Relaxed point defects in C6B5N5 (Cc)

Each is one defect in a periodic cell, named by the atoms that it adds and removes. Nearby atoms may have rearranged, and its site needn't be the most stable one. Unless it was free, the lattice is the bulk crystal's, which may come from another functional.

One B vacancy (B59C72N60, charge -1), loosely relaxed in r2SCAN+rVV10:
191
Lattice="4.0043 0 7.8967 -8.7469 0 4.0975 2.0021 -19.8864 3.9484" pbc="T T T"
C -0.563 -3.039 1.33
C -0.593 -0.577 1.326
C -0.739 -6.725 2.043
C -0.799 -4.279 2.003
C -0.844 -1.809 1.987
C -1.326 -4.265 3.335
C -1.375 -1.81 3.327
C -1.254 -6.708 3.355
N -1.227 -9.252 3.467
N -4.845 -4.403 3.471
N -4.897 -1.897 3.459
C 1.942 -17.999 3.95
C 1.974 -15.523 3.978
C -1.549 -5.492 4
B 2.03 -3.156 4.032
C -1.617 -3.035 3.994
C -1.648 -0.587 3.988
B 1.998 -0.647 4.025
B -1.49 -13.009 4.126
B -1.468 -10.509 4.135
B -1.503 -8 4.104
B -5.078 -5.652 4.143
B -5.134 -3.15 4.129
B -5.167 -0.644 4.123
C 1.413 -17.99 5.286
C 1.448 -15.495 5.306
C 1.507 -13.003 5.305
N 1.56 -10.777 5.29
C -2.082 -5.51 5.346
C -2.144 -3.046 5.326
C -2.176 -0.595 5.321
N -2.109 -18.021 5.418
N -2.066 -15.511 5.44
N 1.564 -8.23 5.38
N -2.037 -7.965 5.449
N 1.545 -5.688 5.38
N 1.499 -3.166 5.367
N 1.467 -0.65 5.36
N -2.016 -13.001 5.462
N -5.596 -10.619 5.48
N -2 -10.484 5.468
N -5.573 -8.136 5.483
N -5.608 -5.648 5.48
N -5.665 -3.148 5.465
N -5.697 -0.643 5.459
C 1.145 -19.224 5.941
C 1.165 -16.751 5.959
C 1.206 -14.229 5.993
B 1.296 -9.555 6.021
B 1.305 -6.961 6.042
C -2.314 -6.728 6.044
B 1.263 -4.428 6.034
C -2.38 -4.284 6.001
B 1.219 -1.909 6.024
C -2.427 -1.821 5.985
B -2.376 -19.277 6.075
B -2.349 -16.767 6.092
B -2.298 -14.257 6.116
B -5.88 -11.866 6.109
B -2.25 -11.749 6.135
B -5.846 -9.374 6.145
B -2.276 -9.237 6.135
B -5.899 -4.4 6.139
B -5.946 -1.897 6.125
B -5.848 -6.892 6.156
C 0.617 -19.239 7.272
C 0.639 -16.788 7.285
C 0.677 -14.341 7.323
C -2.907 -4.267 7.333
C -2.957 -1.816 7.326
N -2.906 -19.275 7.411
C -6.53 -16.774 7.396
N -2.879 -16.766 7.428
C -6.483 -14.309 7.422
N 0.708 -12.005 7.413
N -6.411 -11.889 7.423
N 0.771 -9.483 7.367
N 0.779 -6.946 7.378
C -2.835 -6.709 7.353
N 0.735 -4.423 7.368
N 0.687 -1.907 7.358
N -2.828 -14.259 7.452
N -2.792 -11.753 7.467
N -6.379 -9.398 7.461
N -2.807 -9.252 7.466
N -6.382 -6.912 7.489
N -6.43 -4.408 7.474
N -6.478 -1.9 7.461
C 0.362 -18.018 7.94
C 3.967 -3.033 7.896
C 3.938 -0.58 7.892
B 4.004 -18.023 7.981
C 0.397 -15.563 7.961
B 4.035 -15.514 7.999
C 0.436 -13.125 8.032
B 0.496 -10.737 8.039
B 0.527 -8.212 8.025
B 0.501 -5.681 8.033
C -3.132 -5.493 7.997
B 0.45 -3.164 8.025
C -3.2 -3.038 7.994
B 0.418 -0.65 8.021
C -3.231 -0.592 7.989
B -3.156 -18.021 8.082
B -3.115 -15.513 8.104
C -6.714 -13.045 8.093
B -3.069 -13.009 8.125
B -6.669 -10.648 8.124
B -3.059 -10.508 8.13
B -6.649 -8.17 8.15
B -3.091 -8 8.101
B -6.669 -5.663 8.146
C 3.5 -5.507 9.244
C -0.17 -18.034 9.28
N 3.472 -18.023 9.316
C -0.132 -15.598 9.298
N 3.509 -15.512 9.336
C -0.082 -13.178 9.349
N 3.536 -7.963 9.343
C -3.666 -5.508 9.343
C -3.726 -3.044 9.326
C -3.757 -0.593 9.324
N -3.689 -18.02 9.417
N -3.652 -15.511 9.437
N 3.548 -13 9.353
N -0.027 -10.659 9.395
N 3.562 -10.483 9.358
N 0.005 -8.169 9.373
N -3.63 -7.963 9.443
N -0.026 -5.663 9.37
N -0.08 -3.156 9.361
N -0.113 -0.645 9.356
N -3.616 -12.999 9.454
N -3.599 -10.483 9.46
C -0.44 -19.253 9.94
B 3.207 -19.281 9.974
C -0.417 -16.812 9.954
B 3.229 -16.768 9.989
C -0.362 -14.381 9.972
B 3.269 -14.258 10.009
B 3.293 -11.749 10.02
B -0.263 -9.405 10.045
B 3.292 -9.235 10.028
B -0.259 -6.911 10.038
C -3.903 -6.725 10.039
B -0.312 -4.409 10.03
C -3.962 -4.281 10
B -0.361 -1.9 10.02
C -4.007 -1.817 9.987
B -3.956 -19.276 10.075
B -3.935 -16.767 10.09
B -3.899 -14.257 10.108
B -0.314 -11.887 10.058
B -3.875 -11.747 10.12
B -3.882 -9.235 10.125
C -0.968 -19.251 11.275
N 2.678 -19.28 11.309
C -0.945 -16.806 11.292
N 2.702 -16.769 11.325
C -0.889 -14.365 11.311
N 2.748 -14.26 11.348
C -4.423 -6.707 11.349
C -4.489 -4.264 11.332
C -4.537 -1.808 11.327
N -4.489 -19.277 11.41
N -4.469 -16.767 11.424
N -4.434 -14.259 11.441
N -0.843 -11.916 11.397
N 2.774 -11.754 11.357
N -0.79 -9.407 11.382
N -0.785 -6.906 11.378
N -4.387 -11.752 11.46
N -4.405 -9.252 11.457
C -1.222 -18.024 11.946
B 2.426 -18.025 11.979
C -1.186 -15.573 11.975
B 2.466 -15.515 12.001
C -1.116 -13.145 11.989
B -1.045 -8.148 12.046
C -4.715 -5.49 11.995
B -4.677 -13.008 12.112
B -1.072 -10.644 12.057
B -4.664 -10.508 12.118
B -4.682 -7.999 12.094
C -1.753 -18.026 13.288
C -1.714 -15.577 13.308
C -1.633 -13.155 13.291
C -2.021 -19.246 13.945
C -2 -16.798 13.962
C -1.94 -14.341 13.966
C -2.547 -19.234 15.277

One C vacancy (B60C71N60, charge +2), loosely relaxed in r2SCAN+rVV10:
191
Lattice="4.0043 0 7.8967 -8.7469 0 4.0975 2.0021 -19.8864 3.9484" pbc="T T T"
C -0.546 -3.042 1.309
C -0.57 -0.584 1.297
C -0.735 -6.721 2.031
C -0.788 -4.278 1.992
C -0.826 -1.817 1.966
C -1.254 -6.704 3.343
C -1.314 -4.265 3.321
C -1.355 -1.814 3.302
N -1.249 -9.245 3.457
N -4.871 -4.393 3.501
N -4.918 -1.885 3.483
C 1.964 -18.054 3.906
C -1.542 -5.493 3.987
C -1.599 -3.039 3.973
C -1.63 -0.598 3.961
B 1.982 -0.633 4.044
B -1.517 -13.004 4.121
B -1.506 -10.499 4.122
B -1.518 -7.994 4.095
B 2.057 -5.645 4.074
B 2.008 -3.139 4.056
B -5.186 -0.632 4.144
B -5.108 -5.641 4.174
B -5.158 -3.137 4.155
C 1.446 -17.984 5.244
C 1.53 -13.247 5.286
C -2.073 -5.506 5.333
C -2.126 -3.052 5.306
C -2.158 -0.602 5.291
N -2.125 -18.009 5.43
N -2.081 -15.501 5.445
N 1.546 -10.672 5.408
N 1.56 -8.159 5.416
N -2.05 -7.958 5.44
N 1.528 -5.649 5.408
N 1.477 -3.14 5.39
N 1.45 -0.632 5.379
N -2.043 -12.991 5.457
N -5.622 -10.643 5.509
N -2.034 -10.477 5.457
N -5.605 -8.148 5.517
N -5.637 -5.645 5.509
N -5.687 -3.139 5.491
N -5.715 -0.631 5.479
C 1.172 -19.235 5.917
C 1.194 -16.808 5.955
C 1.222 -14.367 5.99
B 1.266 -11.916 6.049
C -2.313 -6.723 6.03
C -2.365 -4.285 5.989
B 1.198 -1.886 6.047
C -2.407 -1.831 5.958
B -2.396 -19.264 6.091
B -2.365 -16.758 6.101
B -2.324 -14.252 6.115
B -5.898 -11.891 6.131
B -2.3 -11.741 6.121
B 1.298 -9.401 6.078
B -2.303 -9.229 6.125
B 1.29 -6.894 6.079
B 1.242 -4.391 6.063
B -5.965 -1.885 6.147
B -5.869 -9.387 6.178
B -5.876 -6.888 6.18
B -5.923 -4.389 6.164
C 0.635 -19.249 7.238
C 0.666 -16.788 7.247
C 0.732 -14.391 7.305
C -2.832 -6.704 7.344
C -2.892 -4.267 7.32
C -2.932 -1.822 7.299
N -2.926 -19.263 7.426
C -6.474 -16.829 7.369
N -2.896 -16.756 7.436
C -6.432 -14.373 7.388
N -2.854 -14.25 7.45
N 0.761 -11.942 7.396
N 0.771 -9.419 7.41
N 0.762 -6.905 7.413
N 0.713 -4.394 7.398
N 0.666 -1.886 7.38
N -6.413 -11.945 7.497
N -2.826 -11.745 7.457
N -6.4 -9.423 7.514
N -2.827 -9.246 7.457
N -6.405 -6.907 7.516
N -6.452 -4.396 7.499
N -6.496 -1.887 7.482
C 0.37 -18.033 7.898
C -6.648 -15.607 7.943
C 3.987 -3.042 7.875
C 3.959 -0.603 7.867
B 3.997 -18.012 7.996
C 0.418 -15.59 7.97
B 4.034 -15.508 8.009
C 0.509 -13.152 7.997
C -3.121 -5.495 7.988
C -3.177 -3.043 7.971
C -3.2 -0.604 7.962
B 0.397 -0.632 8.041
B -3.174 -18.012 8.095
B -3.135 -15.507 8.108
C -6.657 -13.157 8.075
B -3.095 -13.004 8.119
B 0.504 -10.654 8.083
B -3.085 -10.5 8.121
B 0.508 -8.149 8.078
B -3.096 -7.995 8.095
B 0.476 -5.642 8.071
B 0.425 -3.138 8.052
B -6.672 -10.659 8.182
B -6.661 -8.153 8.179
C -0.154 -18.038 9.241
C 3.508 -5.501 9.234
N 3.464 -18.009 9.33
C -0.1 -15.611 9.275
N 3.506 -15.501 9.345
C -0.026 -13.176 9.305
N 3.531 -7.958 9.338
C -3.655 -5.506 9.334
C -3.706 -3.051 9.307
C -3.726 -0.606 9.299
N -3.706 -18.009 9.429
N -3.664 -15.501 9.443
N 3.543 -12.991 9.357
N -0.022 -10.639 9.408
N 3.548 -10.477 9.354
N -0.018 -8.146 9.413
N -3.631 -7.96 9.439
N -0.052 -5.643 9.406
N -0.105 -3.138 9.387
N -0.134 -0.631 9.376
N -3.632 -12.992 9.453
N -3.617 -10.478 9.454
C -0.418 -19.265 9.901
C -0.393 -16.832 9.928
C -0.324 -14.377 9.945
B 3.191 -19.265 9.99
B 3.22 -16.759 10
B 3.262 -14.252 10.014
B -0.295 -11.884 10.042
B 3.284 -11.741 10.019
B 3.278 -9.228 10.022
C -3.895 -6.724 10.029
C -3.948 -4.286 9.99
B -0.383 -1.884 10.045
C -3.985 -1.835 9.964
B -3.973 -19.265 10.091
B -3.946 -16.759 10.1
B -3.907 -14.252 10.113
B -3.881 -11.741 10.119
B -0.281 -9.383 10.077
B -3.885 -9.229 10.123
B -0.29 -6.886 10.078
B -0.339 -4.388 10.062
C -0.939 -19.266 11.239
N 2.66 -19.264 11.325
C -0.909 -16.824 11.257
N 2.69 -16.756 11.334
C -0.864 -14.364 11.278
N 2.732 -14.25 11.349
C -4.416 -6.704 11.34
C -4.475 -4.269 11.319
C -4.516 -1.819 11.305
N -4.501 -19.264 11.426
N -4.468 -16.757 11.437
N -4.436 -14.25 11.448
N -0.837 -11.926 11.386
N 2.76 -11.745 11.357
N -0.815 -9.413 11.409
N -0.818 -6.901 11.413
N -4.409 -11.745 11.455
N -4.411 -9.245 11.454
C -1.183 -18.046 11.911
C -1.147 -15.59 11.925
B 2.41 -18.012 11.992
B 2.452 -15.508 12.007
C -1.11 -13.15 11.971
C -4.705 -5.495 11.986
B -4.675 -13.003 12.118
B -1.091 -10.653 12.074
B -4.668 -10.499 12.118
B -1.075 -8.147 12.076
B -4.681 -7.994 12.092
C -1.689 -18.051 13.258
C -1.667 -15.613 13.254
C -1.658 -13.175 13.28
C -1.973 -19.271 13.911
C -1.914 -16.828 13.92
C -1.93 -14.388 13.906
C -2.519 -19.26 15.247

One C vacancy (B60C71N60, charge -2), loosely relaxed in r2SCAN+rVV10:
191
Lattice="4.0043 0 7.8967 -8.7469 0 4.0975 2.0021 -19.8864 3.9484" pbc="T T T"
C -0.552 -3.026 1.342
C -0.598 -0.559 1.339
C -0.784 -4.267 2.014
C -0.84 -1.796 1.999
C -0.725 -6.719 2.052
C -1.31 -4.258 3.347
C -1.369 -1.8 3.339
C -1.239 -6.7 3.364
N -1.222 -9.248 3.472
N -4.816 -4.402 3.48
N -4.88 -1.897 3.467
C 1.918 -17.978 3.958
C 1.94 -15.493 3.98
C -1.533 -5.484 4.012
B 2.048 -3.157 4.04
C -1.605 -3.027 4.005
C -1.649 -0.574 3.997
B 2.003 -0.647 4.029
B -1.503 -13.009 4.123
B -1.471 -10.506 4.136
B -1.493 -7.992 4.111
B -5.11 -3.15 4.138
B -5.16 -0.643 4.128
B -5.051 -5.649 4.155
C 1.393 -17.967 5.292
C 1.417 -15.448 5.319
N 1.542 -10.88 5.296
C -2.132 -3.037 5.336
C -2.177 -0.587 5.331
N -2.086 -15.511 5.437
B 1.463 -12.736 5.373
N 1.564 -8.261 5.382
N 1.561 -5.7 5.386
C -2.066 -5.502 5.359
N 1.517 -3.171 5.374
N 1.472 -0.652 5.364
N -2.037 -12.997 5.458
N -5.598 -10.595 5.46
N -2.003 -10.478 5.47
N -5.562 -8.128 5.488
N -2.026 -7.958 5.455
N -5.583 -5.645 5.492
N -5.642 -3.147 5.475
N -5.692 -0.641 5.463
C 1.132 -19.205 5.949
C 1.141 -16.717 5.959
C 1.173 -14.185 6.016
B 1.298 -9.61 6.01
B 1.318 -6.981 6.042
B 1.283 -4.436 6.04
C -2.364 -4.273 6.015
B 1.232 -1.912 6.03
C -2.421 -1.812 5.998
B -2.377 -19.278 6.078
B -2.365 -16.766 6.09
B -2.317 -14.255 6.112
B -5.888 -11.846 6.071
B -2.261 -11.745 6.132
B -5.849 -9.367 6.144
B -2.272 -9.229 6.139
C -2.301 -6.718 6.055
B -5.875 -4.398 6.15
B -5.932 -1.896 6.132
B -5.831 -6.889 6.166
C 0.605 -19.226 7.28
C 0.614 -16.774 7.29
C 0.651 -14.335 7.331
C -2.892 -4.257 7.348
C -2.952 -1.805 7.338
N -2.909 -19.275 7.413
N -2.899 -16.765 7.424
C -6.562 -16.741 7.41
C -6.509 -14.27 7.412
N -2.852 -14.257 7.446
N 0.693 -11.994 7.423
N -6.418 -11.861 7.363
N 0.775 -9.495 7.362
N 0.797 -6.954 7.379
C -2.821 -6.7 7.364
N 0.756 -4.428 7.375
N 0.702 -1.909 7.364
N -2.803 -11.748 7.465
N -6.39 -9.4 7.462
N -2.804 -9.244 7.47
N -6.37 -6.915 7.498
N -6.409 -4.409 7.484
N -6.465 -1.9 7.467
C 0.343 -18.004 7.947
C 3.978 -3.017 7.907
C 3.932 -0.561 7.903
B 3.991 -18.021 7.981
C 0.366 -15.554 7.969
B 4.015 -15.511 7.996
C 0.409 -13.119 8.047
B 4.053 -13.006 8.011
B 0.542 -8.221 8.022
B 0.524 -5.688 8.038
C -3.117 -5.482 8.011
B 0.471 -3.167 8.031
C -3.189 -3.026 8.008
B 0.425 -0.651 8.025
C -3.235 -0.58 8.001
B -3.17 -18.02 8.081
B -3.139 -15.51 8.099
C -6.727 -13.011 8.052
B -3.087 -13.006 8.12
B -6.682 -10.658 8.108
B 0.488 -10.743 8.051
B -3.064 -10.502 8.128
B -3.083 -7.99 8.109
B -6.648 -8.176 8.153
B -6.651 -5.666 8.154
C -0.189 -18.024 9.288
N 3.461 -18.023 9.316
C -0.161 -15.591 9.303
N 3.489 -15.51 9.333
N 3.531 -12.997 9.349
N 3.546 -7.962 9.348
C 3.514 -5.5 9.257
C -3.716 -3.033 9.339
C -3.763 -0.577 9.337
N -3.703 -18.018 9.416
N -3.674 -15.508 9.433
C -0.105 -13.17 9.355
N -0.032 -10.648 9.404
N 3.558 -10.48 9.357
N 0.024 -8.166 9.373
N 0.002 -5.663 9.378
C -3.651 -5.496 9.358
N -0.055 -3.156 9.368
N -0.105 -0.647 9.36
N -3.628 -12.996 9.451
N -3.606 -10.48 9.458
N -3.622 -7.957 9.451
C -0.451 -19.244 9.947
B 3.206 -19.281 9.975
C -0.443 -16.801 9.961
B 3.214 -16.766 9.987
C -0.391 -14.376 9.977
B 3.25 -14.255 10.007
B 3.286 -11.746 10.019
B -0.255 -9.396 10.048
B 3.295 -9.232 10.032
B -0.234 -6.911 10.044
C -3.891 -6.713 10.049
B -0.284 -4.409 10.038
C -3.949 -4.267 10.017
B -0.344 -1.902 10.027
C -4.004 -1.804 9.999
B -3.961 -19.273 10.076
B -3.956 -16.763 10.086
B -3.92 -14.254 10.104
B -0.327 -11.878 10.058
B -3.887 -11.745 10.116
B -3.881 -9.229 10.125
N 2.676 -19.28 11.311
C -0.979 -19.241 11.283
C -0.972 -16.797 11.298
N 2.685 -16.769 11.323
C -0.914 -14.357 11.307
N 2.723 -14.26 11.342
C -4.477 -4.254 11.35
C -4.534 -1.792 11.339
N -4.493 -19.276 11.411
N -4.488 -16.765 11.421
N -4.446 -14.257 11.44
N -0.854 -11.905 11.393
N 2.769 -11.751 11.358
N -0.781 -9.393 11.383
N -0.759 -6.899 11.386
C -4.409 -6.701 11.359
N -4.405 -11.75 11.454
N -4.405 -9.247 11.457
C -1.244 -18.015 11.955
B 2.418 -18.024 11.98
C -1.215 -15.565 11.974
B 2.449 -15.513 11.998
C -1.135 -13.136 11.98
B -1.072 -10.63 12.047
C -4.7 -5.483 12.008
B -4.672 -10.505 12.115
B -1.029 -8.139 12.052
B -4.675 -7.993 12.099
C -1.775 -18.01 13.296
N 1.885 -18.023 13.315
C -1.743 -15.567 13.304
C -1.652 -13.145 13.276
C -2.037 -19.231 13.954
C -2.029 -16.781 13.968
C -1.967 -14.328 13.959
C -2.562 -19.215 15.286

One C vacancy (B60C71N60, charge +1, atomic moments summing to 0.7 μB), loosely relaxed in r2SCAN+rVV10:
191
Lattice="4.0043 0 7.8967 -8.7469 0 4.0975 2.0021 -19.8864 3.9484" pbc="T T T"
C -0.542 -2.992 1.316
C -0.564 -0.504 1.311
C -0.738 -6.696 2.029
C -0.783 -4.243 1.987
C -0.816 -1.754 1.97
C -1.257 -6.68 3.341
C -1.309 -4.24 3.316
C -1.348 -1.784 3.307
N -1.253 -9.232 3.454
N -4.867 -4.408 3.502
N -4.912 -1.898 3.485
C 1.982 -17.978 3.924
C -1.543 -5.467 3.984
C -1.595 -3.013 3.972
C -1.618 -0.565 3.961
B 1.991 -0.643 4.048
B -1.517 -13 4.119
B 2.068 -10.71 4.092
B -1.508 -10.489 4.119
B -1.522 -7.977 4.09
B 2.058 -5.669 4.076
B 2.016 -3.156 4.059
B -5.179 -0.642 4.145
B -5.106 -5.658 4.176
B -5.152 -3.152 4.158
C 1.456 -17.828 5.274
C 1.532 -13.419 5.311
C -2.076 -5.489 5.332
C -2.124 -3.031 5.305
C -2.151 -0.59 5.29
N -2.124 -18.015 5.43
N -2.087 -15.501 5.442
N 1.542 -10.751 5.414
N 1.554 -8.205 5.417
N -2.054 -7.943 5.434
N 1.528 -5.679 5.409
N 1.485 -3.159 5.394
N 1.46 -0.643 5.383
N -2.044 -12.986 5.456
N -5.617 -10.661 5.517
N -2.039 -10.466 5.454
N -5.608 -8.17 5.52
N -5.637 -5.663 5.511
N -5.681 -3.153 5.494
N -5.707 -0.642 5.481
C 1.18 -19.117 5.921
C 1.185 -16.547 6.007
C 1.215 -14.673 6.006
B 1.278 -12.04 6.042
C -2.318 -6.705 6.029
C -2.367 -4.266 5.988
B 1.209 -1.9 6.049
C -2.405 -1.813 5.963
B -2.39 -19.272 6.091
B -2.365 -16.761 6.099
B -2.325 -14.249 6.113
B -2.301 -11.734 6.119
B 1.292 -9.464 6.072
B -2.307 -9.215 6.12
B 1.289 -6.932 6.077
B 1.248 -4.415 6.063
B -5.886 -11.911 6.154
B -5.873 -9.412 6.187
B -5.877 -6.911 6.182
B -5.919 -4.406 6.167
B -5.958 -1.896 6.15
C 0.648 -19.207 7.247
C -6.459 -16.814 7.296
C 0.655 -16.767 7.297
C -6.399 -14.378 7.311
C 0.698 -14.431 7.322
C -2.836 -6.686 7.343
C -2.895 -4.251 7.319
C -2.938 -1.81 7.306
N -2.92 -19.273 7.427
N -2.896 -16.76 7.435
N -2.855 -14.248 7.449
N 0.743 -11.985 7.382
N 0.765 -9.453 7.404
N 0.762 -6.93 7.412
N 0.719 -4.414 7.398
N 0.675 -1.9 7.383
N -6.427 -11.991 7.517
N -2.827 -11.737 7.456
N -6.406 -9.457 7.522
N -2.831 -9.233 7.454
N -6.406 -6.933 7.518
N -6.449 -4.415 7.502
N -6.489 -1.9 7.486
C 0.384 -18.006 7.922
C -6.636 -15.592 7.855
C 3.987 -3 7.882
C 3.961 -0.55 7.882
B 4.004 -18.018 7.998
C 0.383 -15.592 8.027
B 4.04 -15.508 8.009
C 0.471 -13.192 7.98
C -3.125 -5.475 7.988
C -3.182 -3.026 7.978
C -3.212 -0.59 7.966
B 0.407 -0.642 8.043
B -3.17 -18.017 8.094
B -3.136 -15.508 8.105
C -6.679 -13.232 8.083
B -3.094 -12.999 8.117
B 0.493 -10.692 8.065
B -3.086 -10.489 8.119
B 0.506 -8.179 8.071
B -3.102 -7.98 8.093
B 0.48 -5.664 8.069
B 0.434 -3.154 8.054
B -6.665 -8.186 8.181
C 3.508 -5.476 9.233
C -0.153 -18.036 9.256
N 3.469 -18.015 9.332
C -0.13 -15.61 9.311
N 3.505 -15.502 9.342
C -0.053 -13.185 9.295
N 3.53 -7.939 9.333
C -3.66 -5.487 9.338
C -3.71 -3.024 9.316
C -3.738 -0.582 9.303
N -3.699 -18.016 9.43
N -3.663 -15.503 9.442
N 3.544 -12.987 9.356
N -0.029 -10.656 9.396
N 3.546 -10.466 9.354
N -0.019 -8.164 9.409
N -3.634 -7.943 9.437
N -0.049 -5.661 9.404
N -0.097 -3.153 9.389
N -0.126 -0.642 9.378
N -3.627 -12.988 9.453
N -3.616 -10.468 9.454
C -0.418 -19.258 9.904
C -0.408 -16.836 9.941
B 3.2 -19.272 9.993
B 3.223 -16.761 10
C -0.348 -14.372 9.953
B 3.26 -14.251 10.012
B -0.304 -11.897 10.031
B 3.283 -11.734 10.017
B 3.276 -9.212 10.018
C -3.9 -6.703 10.032
C -3.95 -4.262 9.993
B -0.375 -1.897 10.047
C -3.989 -1.803 9.972
B -3.966 -19.272 10.093
B -3.941 -16.762 10.101
B -3.903 -14.251 10.113
B -3.878 -11.736 10.118
B -0.283 -9.404 10.069
B -3.886 -9.215 10.12
B -0.289 -6.905 10.077
B -0.333 -4.404 10.063
C -0.945 -19.262 11.235
N 2.667 -19.272 11.328
C -0.925 -16.826 11.252
N 2.688 -16.759 11.333
C -0.87 -14.359 11.277
N 2.727 -14.248 11.345
C -4.42 -6.683 11.344
C -4.476 -4.235 11.323
C -4.517 -1.779 11.317
N -4.492 -19.273 11.429
N -4.46 -16.761 11.439
N -0.836 -11.924 11.376
N 2.756 -11.737 11.354
N -0.814 -9.425 11.407
N -0.817 -6.917 11.414
N -4.424 -14.249 11.451
N -4.402 -11.739 11.455
N -4.411 -9.236 11.452
C -1.197 -18.046 11.898
C -1.152 -15.588 11.91
B 2.416 -18.016 11.993
B 2.449 -15.507 12.004
C -1.101 -13.144 11.962
C -4.705 -5.464 11.982
B -4.669 -13 12.119
B -1.088 -10.664 12.077
B -4.667 -10.492 12.118
B -1.075 -8.165 12.078
B -4.683 -7.98 12.088
C -1.718 -18.049 13.225
C -1.663 -15.605 13.222
C -1.61 -13.162 13.27
C -1.995 -19.241 13.915
C -1.945 -16.824 13.866
C -1.879 -14.377 13.876
C -2.521 -19.208 15.266
